Relaxed surfaces of MgSiNi (P4/nmm)

Miller indices refer to the conventional cell with roughly a = 3.8 Å, c = 6.0 Å. A slab's termination, or an adsorbate's site, needn't be the most stable one. Unless it was free, the lattice is the bulk crystal's, which may come from another functional.

A (001) slab (4 Mg, 4 Ni and 4 Si atoms), relaxed in RPBE:
12
Lattice="3.933 0 0 0 3.933 0 0 0 24.3741" pbc="T T F"
Mg 2.95 2.95 7.293
Si 0.983 0.983 7.859
Ni 2.95 0.983 9.171
Ni 0.983 2.95 9.171
Si 2.95 2.95 10.447
Mg 0.983 0.983 11.149
Mg 2.95 2.95 13.225
Si 0.983 0.983 13.927
Ni 2.95 0.983 15.203
Ni 0.983 2.95 15.203
Si 2.95 2.95 16.515
Mg 0.983 0.983 17.081

A (001) slab with H added as an adsorbate (1 H, 8 Mg, 8 Ni and 8 Si atoms), relaxed in RPBE with the first 14 atoms held:
25
Lattice="3.933 3.933 0 -3.933 3.933 0 0 0 24.3741" pbc="T T F"
Mg -0.983 2.95 6.043
Mg 2.95 2.95 6.043
Si 0.983 0.983 6.609
Si 0.983 4.916 6.609
Ni -0.983 0.983 7.921
Ni -2.95 2.95 7.921
Ni 0.983 2.95 7.921
Ni -0.983 4.916 7.921
Si -0.983 2.95 9.197
Si 2.95 2.95 9.197
Mg 0.983 0.983 9.899
Mg 0.983 4.916 9.899
Mg -0.983 2.95 11.975
Mg 2.95 2.95 11.975
Si 0.983 0.983 12.658
Si 0.983 4.916 12.658
Ni 1.001 2.95 13.968
Ni -0.983 4.933 13.969
Ni 2.95 4.899 13.969
Ni 0.966 6.883 13.969
Si -0.983 2.95 15.243
Si 2.95 2.95 15.259
Mg 0.983 0.984 15.779
Mg 0.983 4.916 15.779
H 2.947 2.95 16.821

A (001) slab with H added as an adsorbate (1 H, 8 Mg, 8 Ni and 8 Si atoms), relaxed in RPBE with the first 14 atoms held:
25
Lattice="3.933 3.933 0 -3.933 3.933 0 0 0 24.3741" pbc="T T F"
Mg -0.983 2.95 6.043
Mg 2.95 2.95 6.043
Si 0.983 0.983 6.609
Si 0.983 4.916 6.609
Ni -0.983 0.983 7.921
Ni -2.95 2.95 7.921
Ni 0.983 2.95 7.921
Ni -0.983 4.916 7.921
Si -0.983 2.95 9.197
Si 2.95 2.95 9.197
Mg 0.983 0.983 9.899
Mg 0.983 4.916 9.899
Mg -0.983 2.95 11.975
Mg 2.95 2.95 11.975
Si 0.983 0.983 12.665
Si 0.983 4.916 12.684
Ni -0.968 0.984 13.944
Ni 0.983 2.935 13.943
Ni -2.95 2.965 13.943
Ni -0.999 4.917 13.944
Si -0.983 2.95 15.158
Si 2.95 2.95 15.158
Mg 0.983 4.915 15.799
Mg -2.95 4.915 16.065
H 0.983 1.016 17.814

A (001) slab with CH3 added as an adsorbate (1 C, 3 H, 8 Mg, 8 Ni and 8 Si atoms), relaxed in RPBE with the first 14 atoms held:
28
Lattice="3.933 3.933 0 -3.933 3.933 0 0 0 24.3741" pbc="T T F"
Mg -0.983 2.95 6.043
Mg 2.95 2.95 6.043
Si 0.983 0.983 6.609
Si 0.983 4.916 6.609
Ni -0.983 0.983 7.921
Ni -2.95 2.95 7.921
Ni 0.983 2.95 7.921
Ni -0.983 4.916 7.921
Si -0.983 2.95 9.197
Si 2.95 2.95 9.197
Mg 0.983 0.983 9.899
Mg 0.983 4.916 9.899
Mg -0.983 2.95 11.975
Mg 2.95 2.95 11.975
Si 0.982 0.984 12.662
Si 0.981 4.919 12.662
Ni 1.012 2.953 13.971
Ni -0.987 4.943 13.98
Ni 2.946 4.888 13.972
Ni 0.957 6.885 13.981
Si -0.98 2.947 15.254
Si 2.946 2.953 15.309
Mg 0.978 0.989 15.697
Mg 0.984 4.913 15.698
C 2.896 2.989 17.346
H 2.22 3.757 17.767
H -1.364 5.96 17.782
H -0.043 7.123 17.785

A (001) slab with CH3 added as an adsorbate (1 C, 3 H, 8 Mg, 8 Ni and 8 Si atoms), relaxed in RPBE with the first 14 atoms held:
28
Lattice="3.933 3.933 0 -3.933 3.933 0 0 0 24.3741" pbc="T T F"
Mg -0.983 2.95 6.043
Mg 2.95 2.95 6.043
Si 0.983 0.983 6.609
Si 0.983 4.916 6.609
Ni -0.983 0.983 7.921
Ni -2.95 2.95 7.921
Ni 0.983 2.95 7.921
Ni -0.983 4.916 7.921
Si -0.983 2.95 9.197
Si 2.95 2.95 9.197
Mg 0.983 0.983 9.899
Mg 0.983 4.916 9.899
Mg -0.983 2.95 11.975
Mg 2.95 2.95 11.975
Si 0.984 0.983 12.663
Si 0.984 4.916 12.688
Ni -0.963 0.983 13.946
Ni 0.983 2.929 13.946
Ni -2.95 2.969 13.946
Ni -1.003 4.916 13.946
Si -0.983 2.95 15.155
Si 2.95 2.95 15.156
Mg 0.984 4.916 15.775
Mg -2.948 4.914 16.117
C -2.939 4.894 18.274
H 0.216 1.628 18.679
H -3.129 3.882 18.665
H -1.969 5.232 18.672
